Relaxed structures: Pnma GdScO3(001) on F-43m ZnSe(110)

1 cell of GdScO3(001) on 2 of ZnSe(110), with [100] along [001]; the film is strained by +0.9% and −1.7% in the plane and +0.4% along its normal. The learned potential PET-MAD placed the film on the substrate, for up to three pairs of terminations. DFT then relaxed up to 6 Å on each side of the interface, with the rest of the substrate held and the rest of the film rigid, and the same atoms of each slab alone.

The interface (14 Gd, 42 O, 14 Sc, 20 Se and 20 Zn atoms), relaxed in r2SCAN+rVV10:
110
Lattice="0 5.6447 0 -7.9828 0 0 0 0 51.2" pbc="T T F"
Se -3.995 4.357 6.665
Se -0.003 4.357 6.665
Zn -5.992 3.236 7.298
Zn -2 3.236 7.298
Zn -3.991 5.633 8.734
Zn 0.001 5.633 8.734
Se -5.988 1.408 8.835
Se -1.996 1.408 8.835
Zn -5.986 2.833 10.834
Zn -1.994 2.833 10.834
Se -3.991 4.252 10.79
Se 0 4.252 10.79
Zn -3.991 0 12.803
Zn 0 0 12.803
Se -5.987 1.411 12.803
Se -1.996 1.411 12.803
Zn -5.987 2.822 14.799
Zn -1.996 2.822 14.799
Se -3.991 4.234 14.799
Se 0 4.234 14.799
Zn -3.991 0 16.795
Zn 0 0 16.795
Se -5.987 1.411 16.795
Se -1.996 1.411 16.795
Zn -5.987 2.822 18.791
Zn -1.996 2.822 18.791
Se -3.991 4.234 18.791
Se 0 4.234 18.791
Zn -7.965 0.001 20.784
Zn -4.011 0 20.784
Se -5.988 1.425 20.791
Se -1.997 1.385 20.759
Zn -1.998 2.853 22.683
Zn -5.989 2.814 22.805
Se -3.995 4.228 22.774
Se 0.001 4.227 22.772
Zn -3.879 0.025 24.715
Zn -0.118 0.024 24.712
Se -5.99 1.364 24.777
Se -1.998 1.632 24.768
O -0.252 4.95 26.523
O -3.748 4.953 26.527
Gd -5.992 0.031 27.326
O -5.991 3.454 27.359
Gd -1.997 0.442 27.477
Sc -7.981 3.156 27.509
Sc -4.002 3.159 27.514
O -2.001 2.729 27.985
O -7.53 1.3 28.436
O -4.463 1.307 28.44
O -7.746 4.012 29.293
O -4.238 4.017 29.3
O -2.003 5.629 29.58
Gd -5.99 2.735 30.006
Sc -4.004 0.235 30.211
Sc -0.002 0.227 30.208
Gd -2 3.386 30.279
O -5.997 0.509 30.798
O -3.468 1.916 31.271
O -0.547 1.893 31.284
O -0.555 4.732 31.84
O -3.454 4.787 31.867
O -5.986 3.359 32.226
Gd -2.008 0.548 32.808
Sc -4.003 3.041 32.918
Sc -0.013 3.041 32.917
Gd -6.003 5.533 33.025
O -2.025 2.727 33.607
O -7.456 1.349 33.996
O -4.558 1.298 33.969
O -4.557 4.119 34.603
O -7.456 4.171 34.575
O -2.025 5.551 34.964
Gd -6 2.71 35.547
Sc -4.006 0.217 35.653
Sc -0.014 0.218 35.654
Gd -2.007 3.371 35.762
O -5.987 0.535 36.345
O -0.556 1.909 36.733
O -3.456 1.964 36.704
O -0.555 4.732 37.314
O -3.454 4.787 37.341
O -5.986 3.359 37.7
Gd -2.008 0.548 38.282
Sc -4.003 3.041 38.392
Sc -0.013 3.041 38.391
Gd -6.003 5.533 38.5
O -2.025 2.727 39.082
O -4.558 1.298 39.443
O -7.456 1.349 39.471
O -4.591 4.131 40.047
O -7.403 4.157 40.027
O -2.014 5.532 40.392
Gd -6.006 2.683 40.982
Sc -3.993 0.174 41.1
Sc -0.04 0.176 41.102
Gd -2.026 3.376 41.261
O -6.009 0.543 41.779
O -3.552 1.948 42.07
O -0.515 1.934 42.084
O -0.583 4.65 42.712
O -3.448 4.659 42.719
O -6.01 3.395 43.538
Gd -2.011 0.472 43.783
Sc -3.959 2.834 43.817
Sc -0.076 2.833 43.814
Gd -6.006 0.025 43.861
O -2.019 2.74 44.345
O -7.821 0.965 44.588
O -4.191 0.969 44.589

The strained slab of Pnma GdScO3(001) alone (14 Gd, 42 O and 14 Sc atoms), relaxed in r2SCAN+rVV10:
70
Lattice="0 5.6447 0 -7.9828 0 0 0 0 32" pbc="T T F"
O -3.819 5.089 7.01
O -0.184 5.088 7.008
O -5.992 3.306 7.313
Gd -2.001 0.42 7.761
Sc -7.941 3.239 7.812
Sc -4.044 3.24 7.816
Gd -5.993 5.606 7.815
O -2.001 2.728 8.11
O -7.469 1.425 8.907
O -4.523 1.428 8.906
O -7.544 4.139 9.546
O -4.441 4.143 9.551
O -2.003 5.579 9.875
Gd -5.991 2.713 10.384
Sc -7.973 0.258 10.542
Sc -4.016 0.264 10.545
Gd -1.997 3.387 10.623
O -5.997 0.518 11.207
O -0.568 1.928 11.615
O -3.447 1.953 11.6
O -0.555 4.733 12.188
O -3.454 4.788 12.215
O -5.986 3.36 12.573
Gd -2.007 0.549 13.156
Sc -4.003 3.042 13.266
Sc -0.012 3.042 13.265
Gd -6.002 5.534 13.373
O -2.025 2.728 13.955
O -4.558 1.299 14.317
O -7.455 1.35 14.344
O -7.456 4.172 14.923
O -4.556 4.12 14.95
O -2.024 5.552 15.312
Gd -6 2.711 15.894
Sc -4.005 0.218 16.001
Sc -0.013 0.219 16.002
Gd -2.007 3.372 16.11
O -5.987 0.536 16.693
O -0.555 1.91 17.081
O -3.456 1.965 17.052
O -0.555 4.733 17.662
O -3.454 4.788 17.689
O -5.986 3.36 18.048
Gd -2.007 0.549 18.63
Sc -4.003 3.042 18.74
Sc -0.012 3.042 18.739
Gd -6.002 5.534 18.847
O -2.025 2.728 19.429
O -4.558 1.299 19.791
O -7.455 1.35 19.819
O -4.59 4.133 20.394
O -7.403 4.158 20.375
O -2.013 5.533 20.739
Gd -6.006 2.684 21.33
Sc -3.992 0.175 21.447
Sc -0.039 0.177 21.449
Gd -2.025 3.377 21.609
O -6.008 0.544 22.126
O -3.552 1.95 22.418
O -0.514 1.935 22.431
O -3.447 4.66 23.066
O -0.583 4.651 23.06
O -6.009 3.396 23.885
Gd -2.011 0.473 24.131
Gd -6.005 0.026 24.209
Sc -3.958 2.835 24.165
Sc -0.076 2.834 24.162
O -2.018 2.741 24.693
O -7.821 0.966 24.936
O -4.19 0.97 24.936
